Relaxed point defects in GaAl3O6 (P-1)

Each is one defect in a periodic cell, named by the atoms that it adds and removes. Nearby atoms may have rearranged, and its site needn't be the most stable one. Unless it was free, the lattice is the bulk crystal's, which may come from another functional.

One interstitial In atom (Al36Ga12InO72, charge +3), loosely relaxed in r2SCAN:
121
Lattice="-4.2164 7.3275 5.7724 -11.3399 -0.0012 -0.0014 2.9053 -2.9344 11.5453" pbc="T T T"
O -7.113 0.076 0.076
Al -1.262 0.009 1.827
Al -7.009 0.003 1.918
O -11.457 1.491 1.907
O -5.821 1.455 2.026
O -2.585 1.499 2.048
O -8.309 1.506 2.075
O -1.465 0.001 3.735
O -7.236 -0.019 3.781
O -3.975 -0.024 3.771
O -12.782 2.982 3.765
O -7.166 2.976 3.797
O -9.715 0.034 3.868
Al -2.828 1.454 3.935
O -4.013 2.909 3.913
Al -2.845 4.37 3.938
Al -8.543 1.479 3.982
O -9.702 2.958 3.969
Al -8.481 4.356 4.055
Ga -5.583 -0.042 4.646
Al -11.273 2.931 4.739
Al -5.598 2.9 4.708
Ga 0.068 0.025 4.807
Ga -5.555 5.835 4.78
Ga -11.4 5.868 4.89
O -5.658 1.456 5.704
O -8.408 -1.382 5.786
O -2.692 1.334 5.771
O -8.436 1.45 5.841
O -11.31 1.557 5.827
O -11.328 4.318 5.814
O -5.634 4.299 5.759
O -2.697 4.417 5.775
O -14.041 7.234 5.767
O -8.429 4.447 5.892
O -8.371 7.279 5.947
Al -2.75 -0.099 6.811
Al -8.476 0.013 6.836
Ga -2.785 2.869 6.768
Al -14.139 5.825 6.805
Ga -8.49 2.931 6.914
Al -8.461 5.848 6.945
O -4.372 -0.092 7.524
Al -5.499 1.426 7.548
Al -5.64 -1.436 7.612
Al -11.359 4.403 7.615
Al -5.499 4.367 7.593
O -4.348 5.847 7.6
Al 0.159 -1.437 7.674
O -10.022 0.038 7.684
O -6.903 -0.048 7.732
Al -11.258 1.461 7.673
O -4.366 2.88 7.66
O -1.248 -0.042 7.81
O -6.835 2.899 7.781
O -1.239 2.908 7.806
O -10.043 5.805 7.786
O -6.859 5.823 7.766
O -12.621 5.869 7.753
O -10.045 3.027 7.959
O -5.655 -1.494 9.529
O -5.705 1.405 9.506
O -11.617 4.415 9.511
O -5.693 4.372 9.543
O -8.18 1.435 9.619
O -0.117 1.449 9.554
Al -6.951 2.848 9.627
O -8.21 4.36 9.64
Al -6.928 5.919 9.62
O -8.227 -1.486 9.675
O 0.023 -1.394 9.663
Al -7.045 -0.056 9.665
O -2.598 1.43 9.654
Al -1.524 2.933 9.718
O -2.694 4.4 9.738
Al -12.848 5.871 9.717
O -2.56 -1.544 9.754
Al -1.411 -0.007 9.752
Al -9.984 4.295 9.976
Ga -9.822 1.441 10.429
Al -4.147 -1.463 10.547
Al 1.586 -1.445 10.539
Ga -4.163 1.469 10.568
Al -4.23 4.409 10.583
O -9.829 3.075 11.349
O -9.803 5.637 11.322
O 1.491 -2.878 11.535
O -6.898 -0.068 11.493
O -9.808 -0.01 11.547
Ga -8.16 4.497 11.545
O -6.941 5.853 11.481
O -4.214 -0.056 11.592
O -1.306 0.03 11.612
O -7.014 2.915 11.552
O -1.288 2.869 11.568
O -4.255 2.983 11.607
O -4.22 5.835 11.599
Al -7.018 1.339 12.418
Ga -12.685 4.415 12.542
Ga -6.946 -1.539 12.605
Al -1.363 1.462 12.607
Ga -1.311 -1.443 12.712
O -8.532 1.586 13.325
Al -9.936 2.898 13.311
O -8.722 4.388 13.332
Al -9.73 -0.005 13.391
Al -4.058 -0.03 13.433
O -2.929 1.463 13.434
O 0.22 1.46 13.504
Al -4.002 2.974 13.456
O -11.104 4.401 13.539
O -2.863 4.426 13.528
O -5.617 1.589 13.571
In -6.964 3.527 13.714
O -5.227 4.441 13.761
O -9.929 2.927 15.254
O -4.275 2.887 15.393
O -1.084 2.898 15.387
Al -11.295 4.377 15.474
O -6.778 2.946 15.644
Al -5.378 4.488 15.711

One interstitial In atom (Al36Ga12InO72, charge +1), loosely relaxed in r2SCAN:
121
Lattice="-4.2164 7.3275 5.7724 -11.3399 -0.0012 -0.0014 2.9053 -2.9344 11.5453" pbc="T T T"
O -4.033 0.052 0.14
Al -1.322 -0.004 1.809
Al -6.997 0.05 1.923
O -11.486 1.463 1.888
O -5.841 1.508 2.009
O -2.613 1.516 2.041
O -8.342 1.52 2.082
O -1.525 0.003 3.715
O -12.784 2.984 3.749
O -9.703 -0.003 3.844
O -7.228 -0.007 3.762
O -4.014 0.026 3.8
O -7.148 2.96 3.82
Al -2.83 1.469 3.931
O -4.006 2.938 3.905
Al -2.824 4.384 3.919
Al -8.553 1.461 3.968
O -9.701 2.972 3.994
Al -8.424 4.326 4.126
Ga -5.606 0.032 4.687
Ga 0.038 -0.031 4.722
Al -11.292 2.891 4.741
Al -5.577 2.939 4.709
O -9.611 5.845 4.686
Ga -5.567 5.861 4.692
Ga -11.513 5.852 5.245
O -2.72 -1.376 5.707
O -5.653 1.531 5.736
O -5.593 4.356 5.729
O -8.446 -1.43 5.782
O -8.416 1.386 5.81
O -2.706 1.427 5.771
O -11.34 1.478 5.766
O -2.697 4.473 5.774
O -14.038 7.256 5.768
O -11.39 4.202 5.891
O -8.25 4.344 5.927
Al -8.475 -0.032 6.826
Al -2.772 0.001 6.792
Ga -2.759 2.946 6.806
Al -14.149 5.865 6.838
Al -8.477 5.864 6.776
Ga -8.455 2.849 6.917
Al -5.585 -1.414 7.525
Al 0.112 -1.474 7.614
O -10.041 -0.028 7.639
O -4.352 -0.007 7.562
Al -11.243 1.425 7.617
Al -5.494 1.473 7.579
Al -5.535 4.411 7.583
O -10.061 5.865 7.585
O -4.361 5.87 7.622
O -6.913 -0.043 7.725
O -4.357 2.946 7.674
Al -11.211 4.346 7.701
O -12.592 5.856 7.747
O -6.901 5.859 7.735
O -1.263 -0.041 7.767
O -10.058 2.88 7.776
O -6.817 2.914 7.781
O -1.211 2.909 7.836
O -5.667 -1.491 9.496
O -8.224 1.438 9.542
O -5.721 1.405 9.464
O -0.12 1.412 9.511
O -5.697 4.418 9.515
O -0.032 -1.452 9.574
Al -7.054 -0.021 9.644
O -2.591 1.442 9.623
Al -7.067 2.927 9.612
O -11.404 4.427 9.55
O -8.258 4.403 9.641
Al -7.076 5.873 9.631
O -8.233 -1.481 9.654
O -2.584 -1.515 9.75
Al -1.422 -0.003 9.723
Al -1.441 2.909 9.714
O -2.601 4.388 9.68
Al -12.768 5.851 9.707
Ga -9.831 1.418 10.399
Al -9.831 4.422 10.429
Al 1.54 -1.482 10.459
Al -4.175 -1.43 10.506
Ga -4.182 1.472 10.504
Al -4.173 4.389 10.467
O -6.895 2.849 11.387
O -9.962 2.962 11.374
O -9.938 5.84 11.449
O 1.515 -2.888 11.495
O -9.905 -0.076 11.47
O -6.915 -0.003 11.485
O -4.214 2.992 11.532
O -4.211 5.785 11.528
O -4.204 -0.035 11.55
O -1.314 0.062 11.585
O -1.312 2.876 11.556
O -4.278 -2.749 11.654
Al -6.946 1.444 12.439
Ga -6.922 4.394 12.397
Ga -6.973 -1.481 12.575
Al -1.377 1.477 12.599
Ga -12.732 4.391 12.581
Ga -1.334 -1.4 12.697
O -8.656 1.411 13.145
Al -9.975 2.927 13.158
O -8.73 4.451 13.154
Al -9.768 -0.042 13.322
Al -4.111 0.026 13.412
O -2.916 1.487 13.444
Al -4.121 2.932 13.392
O -5.447 1.422 13.525
O 0.189 1.48 13.513
O -11.127 4.376 13.541
O -2.937 4.382 13.528
O -5.386 4.443 13.578
In -7.574 2.991 14.37
O -9.837 2.923 15.295
O -4.334 2.918 15.339
O -1.051 2.924 15.377
Al -11.265 4.406 15.456
Al -5.492 4.478 15.648

One interstitial In atom (Al36Ga12InO72, charge -1), loosely relaxed in r2SCAN:
121
Lattice="-4.2164 7.3275 5.7724 -11.3399 -0.0012 -0.0014 2.9053 -2.9344 11.5453" pbc="T T T"
O -9.865 0.037 0.052
Al -7.009 -0.019 1.802
Al -1.385 -0.021 1.821
O -11.711 1.458 1.784
O -5.825 1.433 1.88
O -2.775 1.477 1.998
O -8.204 1.419 2.078
In -10.553 3.16 3.039
O -6.97 3.011 3.722
O -7.164 -0.06 3.774
O -1.558 0.032 3.751
O -1.792 2.906 3.826
O -4.041 -0.009 3.871
O -9.675 0.053 3.911
Al -2.971 1.483 3.92
O -4.138 2.954 3.877
Al -2.949 4.393 3.899
Al -8.344 1.375 4.042
Al -8.267 4.442 4.079
O -9.141 2.897 4.59
Ga -11.255 5.689 4.646
Ga 0.031 0.059 4.724
Ga -5.593 5.862 4.74
Ga -5.616 -0.005 4.773
Al -5.589 2.949 4.774
Al -11.826 3.03 5.043
O -8.425 -1.463 5.797
O -2.749 -1.407 5.793
O -11.433 1.519 5.831
O -5.613 1.526 5.774
O -2.786 1.452 5.814
O -5.605 4.364 5.786
O -2.759 4.471 5.797
O -8.411 7.267 5.76
O -8.189 1.245 5.888
O -8.199 4.595 5.895
O -11.448 4.424 5.983
Ga -8.537 2.917 6.608
Al -2.804 0.012 6.822
Al -14.122 5.924 6.825
Al -8.458 -0.099 6.896
Ga -2.849 2.968 6.878
Al -8.452 5.939 6.91
Al -5.522 -1.483 7.615
Al 0.089 -1.486 7.572
O -10.06 -0.03 7.615
O -4.37 -0.002 7.617
Al -11.207 1.458 7.641
Al -5.572 1.479 7.604
Al -5.581 4.414 7.626
O -4.367 5.884 7.623
O -10.046 2.925 7.681
O -6.909 2.959 7.75
O -4.421 2.954 7.749
Al -11.191 4.42 7.723
O -10.018 5.879 7.692
O -6.89 -0.087 7.763
O -1.27 -0.04 7.754
O -1.237 2.943 7.825
O -12.618 5.894 7.823
O -6.904 5.908 7.807
O -5.692 -1.524 9.514
O -0.069 -1.492 9.504
O -0.112 1.447 9.495
O -8.277 1.455 9.543
O -5.775 1.456 9.459
O -5.735 4.438 9.541
O -8.29 -1.501 9.61
Al -7.106 -0.026 9.601
O -2.607 1.444 9.59
Al -7.128 2.931 9.625
O -11.399 4.416 9.566
O -2.613 -1.507 9.671
Al -1.447 -0.028 9.653
Al -1.457 2.917 9.693
O -8.273 4.424 9.689
O -2.613 4.403 9.68
Al -12.779 5.862 9.72
Al -7.069 5.875 9.725
Al 1.485 -1.505 10.417
Al -4.181 -1.554 10.49
Ga -4.211 1.422 10.472
Ga -9.846 1.481 10.459
Al -9.846 4.425 10.467
Al -4.189 4.406 10.46
O -6.911 0.033 11.333
O -9.991 -0.08 11.405
O 1.402 -2.883 11.499
O -4.208 -0.109 11.496
O -1.314 0.048 11.483
O -6.948 2.87 11.476
O -1.31 2.869 11.515
O -9.978 3.013 11.458
O -4.226 2.976 11.463
O -9.885 5.798 11.544
O -4.236 5.827 11.491
Al -6.952 1.386 12.428
Ga -1.388 -1.462 12.5
Al -1.371 1.449 12.514
Ga -7.007 4.359 12.541
Ga -6.977 -1.302 12.65
Ga -12.681 4.351 12.586
O -8.733 1.52 13.039
Al -9.997 -0.032 13.218
O -2.898 1.467 13.317
Al -4.102 2.901 13.318
Al -9.823 2.956 13.314
Al -4.062 -0.015 13.368
O -8.6 4.363 13.427
O -2.959 4.379 13.416
O 0.128 1.429 13.479
O -5.382 1.492 13.453
O -5.433 4.384 13.539
O -11.097 4.378 13.555
O -9.989 2.871 15.239
O -4.227 2.933 15.253
O -6.685 2.85 15.405
O -1.111 2.953 15.393
Al -11.267 4.401 15.504
Al -5.625 4.382 15.453
O -8.417 4.326 17.245

One interstitial In atom (Al36Ga12InO72, atomic moments summing to 0.8 μB), loosely relaxed in r2SCAN:
121
Lattice="-4.2164 7.3275 5.7724 -11.3399 -0.0012 -0.0014 2.9053 -2.9344 11.5453" pbc="T T T"
O -7.196 0.147 0.121
O -3.928 0.138 0.158
Al -1.331 -0.005 1.823
Al -6.982 0.025 1.909
O -11.483 1.47 1.907
O -5.843 1.503 2
O -8.345 1.522 2.08
O -2.601 1.532 2.069
O -1.531 -0.002 3.726
O -9.706 0.012 3.847
O -7.223 -0.003 3.754
O -4.01 0.03 3.819
O -7.124 2.947 3.809
O -12.789 3.003 3.764
Al -2.823 1.476 3.941
O -4.016 2.93 3.908
Al -2.873 4.408 3.898
Al -8.55 1.471 3.968
O -9.68 2.99 4.013
Al -8.363 4.329 4.146
Ga -5.609 0.027 4.688
Ga 0.037 -0.006 4.726
Al -5.577 2.931 4.724
Al -11.283 2.951 4.747
O -9.295 5.868 4.746
Ga -5.571 5.855 4.748
Ga -11.491 5.866 5.065
O -2.728 -1.403 5.714
O -5.651 1.521 5.748
O -8.451 -1.413 5.759
O -8.41 1.38 5.811
O -2.709 1.422 5.779
O -11.344 1.514 5.757
O -5.566 4.337 5.755
O -2.726 4.472 5.769
O -14.067 7.256 5.761
O -11.389 4.265 5.896
O -8.16 4.269 5.947
Al -8.503 5.87 6.619
Al -8.472 -0.034 6.824
Al -2.779 -0.015 6.787
Ga -2.769 2.949 6.802
Al -14.143 5.865 6.833
Ga -8.451 2.826 6.948
Al -5.591 -1.433 7.533
Al 0.111 -1.469 7.609
O -10.047 -0.016 7.619
O -4.353 -0.02 7.566
Al -11.246 1.441 7.609
Al -5.495 1.461 7.593
Al -5.544 4.409 7.598
O -10.025 5.872 7.581
O -4.355 5.868 7.635
O -6.916 -0.044 7.731
O -4.356 2.934 7.692
Al -11.198 4.384 7.687
O -6.913 5.858 7.716
O -1.266 -0.043 7.76
O -10.065 2.889 7.774
O -6.808 2.888 7.811
O -1.215 2.918 7.827
O -12.602 5.858 7.771
O -5.68 -1.501 9.496
O -5.723 1.388 9.479
O -0.12 1.413 9.505
O -11.4 4.429 9.546
O -5.706 4.417 9.519
O -0.008 -1.44 9.559
O -8.234 1.432 9.554
O -2.593 1.44 9.619
Al -7.071 2.918 9.63
Al -7.096 5.865 9.618
O -8.247 -1.476 9.654
Al -7.053 -0.032 9.655
Al -1.425 -0.011 9.716
Al -1.445 2.914 9.696
O -8.265 4.386 9.654
O -2.607 4.392 9.686
Al -12.773 5.861 9.692
O -2.57 -1.523 9.757
Ga -9.841 1.423 10.422
Al -9.837 4.41 10.446
Al -4.174 -1.482 10.502
Al 1.539 -1.478 10.477
Ga -4.18 1.454 10.511
Al -4.181 4.395 10.467
O -6.897 2.84 11.398
O -9.977 2.958 11.408
O 1.55 -2.879 11.518
O -9.9 -0.074 11.487
O -4.218 -0.065 11.537
O -6.927 0.005 11.5
O -1.32 2.88 11.533
O -4.225 2.989 11.524
O -9.935 5.837 11.453
O -4.225 5.798 11.521
O -1.318 0.064 11.566
Ga -6.935 4.371 12.43
Al -6.955 1.452 12.467
Ga -12.741 4.402 12.538
Ga -6.98 -1.486 12.575
Al -1.383 1.479 12.568
Ga -1.32 -1.367 12.725
O -8.647 1.431 13.17
Al -10.005 2.93 13.22
O -8.733 4.422 13.173
Al -9.764 -0.027 13.345
Al -4.115 0.014 13.399
O -2.926 1.468 13.388
Al -4.1 2.932 13.391
O -5.45 1.431 13.535
O 0.162 1.442 13.476
O -11.159 4.422 13.501
O -2.943 4.4 13.474
O -5.383 4.432 13.597
In -7.582 2.984 14.444
O -10.116 2.923 15.21
O -4.231 2.907 15.299
O -1.156 2.92 15.326
Al -11.32 4.376 15.433
Al -5.448 4.473 15.667

One interstitial In atom (Al36Ga12InO72, charge +2, atomic moments summing to 0.8 μB), loosely relaxed in r2SCAN:
121
Lattice="-4.2164 7.3275 5.7724 -11.3399 -0.0012 -0.0014 2.9053 -2.9344 11.5453" pbc="T T T"
O -7.13 0.06 0.049
O -4.117 -0.032 0.185
Al -1.268 0.021 1.834
Al -7.004 -0.004 1.885
O -11.467 1.494 1.908
O -5.841 1.467 1.998
O -2.596 1.515 2.05
O -8.313 1.493 2.061
O -1.487 -0.004 3.723
O -9.714 0 3.839
O -7.224 -0.035 3.752
O -3.994 0.007 3.769
O -7.153 2.944 3.814
O -12.803 2.973 3.776
Al -2.83 1.476 3.937
O -4.022 2.92 3.93
Al -2.85 4.376 3.945
Al -8.54 1.452 3.953
O -9.7 2.93 3.959
Al -8.466 4.335 4.026
Ga -5.594 0.001 4.649
Al -11.276 2.899 4.724
Al -5.602 2.912 4.72
Ga 0.062 -0.021 4.769
Ga -5.516 5.832 4.812
Ga -11.366 5.826 4.889
O -2.727 -1.433 5.695
O -5.653 1.478 5.724
O -8.401 -1.415 5.752
O -8.419 1.398 5.796
O -2.71 1.358 5.776
O -11.34 1.504 5.78
O -11.356 4.277 5.801
O -5.621 4.3 5.78
O -2.711 4.44 5.785
O -14.046 7.28 5.791
O -8.382 4.414 5.87
Al -2.762 -0.071 6.811
Al -8.471 -0.018 6.811
Ga -2.791 2.895 6.777
Al -14.13 5.857 6.813
Ga -8.489 2.889 6.85
Al -8.463 5.827 6.898
Al 0.188 -1.465 7.641
Al -5.685 -1.399 7.592
O -4.369 -0.068 7.552
O -10.025 -0.002 7.632
Al -11.231 1.449 7.627
Al -5.497 1.433 7.559
Al -11.286 4.368 7.61
Al -5.511 4.378 7.609
O -4.355 5.859 7.597
O -6.924 -0.04 7.732
O -4.371 2.896 7.681
O -10.052 5.818 7.681
O -1.252 -0.072 7.803
O -10.077 2.927 7.77
O -6.857 2.908 7.765
O -1.241 2.897 7.803
O -12.61 5.845 7.754
O -6.888 5.818 7.765
O -5.67 -1.47 9.539
O -8.241 1.419 9.535
O -5.721 1.394 9.47
O -0.104 1.439 9.523
O -11.547 4.392 9.495
O -5.721 4.388 9.527
O -2.602 1.405 9.634
Al -7.012 2.82 9.58
Al -6.981 5.929 9.612
O -2.569 -1.614 9.712
O -8.213 -1.457 9.734
O 0.051 -1.382 9.676
Al -7.058 -0.016 9.717
Al -1.385 -0.01 9.724
Al -1.51 2.904 9.685
O -8.304 4.383 9.718
O -2.679 4.374 9.714
Al -12.837 5.847 9.682
Al -10.035 4.399 10.285
Ga -9.827 1.459 10.438
Al -4.161 -1.475 10.547
Ga -4.184 1.454 10.539
Al -4.235 4.378 10.548
Al 1.597 -1.422 10.567
O -6.982 2.827 11.393
O -9.869 3.044 11.428
O -9.846 5.748 11.411
O 1.481 -2.868 11.544
O -1.277 2.85 11.526
O -4.2 -0.064 11.567
O -9.842 0.007 11.554
O -1.317 0.015 11.58
O -6.912 0.077 11.562
O -4.246 2.962 11.585
Ga -7.959 4.385 11.631
O -4.219 5.796 11.57
Ga -12.684 4.385 12.523
Ga -6.957 -1.452 12.588
Al -6.989 1.507 12.572
Al -1.355 1.452 12.578
Ga -1.32 -1.434 12.722
O -8.599 1.533 13.347
O -8.87 4.448 13.272
Al -9.723 0.012 13.392
Al -4.093 0.003 13.426
O -2.895 1.456 13.427
Al -9.932 2.889 13.351
Al -4.007 2.94 13.444
O 0.186 1.468 13.525
O -2.839 4.398 13.515
O -5.474 1.49 13.603
O -11.164 4.403 13.575
O -5.129 4.426 13.79
In -7.056 3.921 14.004
O -9.927 2.939 15.272
O -4.217 2.872 15.415
O -1.064 2.915 15.427
Al -11.288 4.397 15.492
O -6.714 2.893 15.732
Al -5.219 4.446 15.748
